Relaxed structures: Fm-3m NaI(100) on I4/mmm Ca4P2O(001)

1 cell of NaI(100) on 1 of Ca4P2O(001), with [01-1] along [010]; the film is strained by −0.6% and −0.6% in the plane and +0.5% along its normal. The learned potential PET-MAD placed the film on the substrate, for up to three pairs of terminations. DFT then relaxed up to 6 Å on each side of the interface, with the rest of the substrate held and the rest of the film rigid, and the same atoms of each slab alone.

The interface (12 Ca, 6 I, 6 Na, 3 O and 6 P atoms), relaxed in r2SCAN+rVV10:
33
Lattice="4.4829 0 0 0 4.4829 0 0 0 53.76" pbc="T T F"
Ca 0.003 0.005 7.376
P 2.236 2.239 7.825
O 4.482 4.481 9.845
Ca 4.48 2.241 9.889
Ca 2.239 4.482 9.886
P 2.241 2.241 11.946
Ca 0 0 12.505
Ca 2.241 2.241 14.809
P 0 0 15.368
Ca 2.241 0 17.409
Ca 0 2.241 17.409
O 2.241 2.241 17.409
P 0 0 19.45
Ca 2.241 2.241 20.009
Ca 0 0 22.313
P 2.241 2.241 22.872
Ca 2.241 0 24.919
O 4.482 0 24.935
Ca 4.482 2.241 24.919
P 2.24 2.241 26.974
Ca 4.482 4.482 27.423
Na 2.237 2.24 29.977
I 4.478 4.482 30.498
I 2.227 2.237 33.546
Na 4.469 4.478 33.682
Na 2.231 2.24 36.814
I 4.472 4.481 36.814
I 2.231 2.24 40.021
Na 4.472 4.481 40.021
I 4.475 4.482 43.185
Na 2.242 2.244 43.253
Na 4.48 4.481 46.292
I 2.237 2.239 46.473

The strained slab of Fm-3m NaI(100) alone (6 I and 6 Na atoms), relaxed in r2SCAN+rVV10:
12
Lattice="4.4829 0 0 0 4.4829 0 0 0 30.24" pbc="T T F"
I 4.478 0.001 7.071
Na 2.238 2.242 7.243
Na 4.476 0.001 10.274
I 2.233 2.244 10.348
I 4.473 0.003 13.51
Na 2.232 2.244 13.51
Na 4.473 0.003 16.717
I 2.232 2.244 16.717
I 4.476 0.003 19.881
Na 2.243 2.248 19.949
Na 4.481 0.003 22.988
I 2.238 2.244 23.169
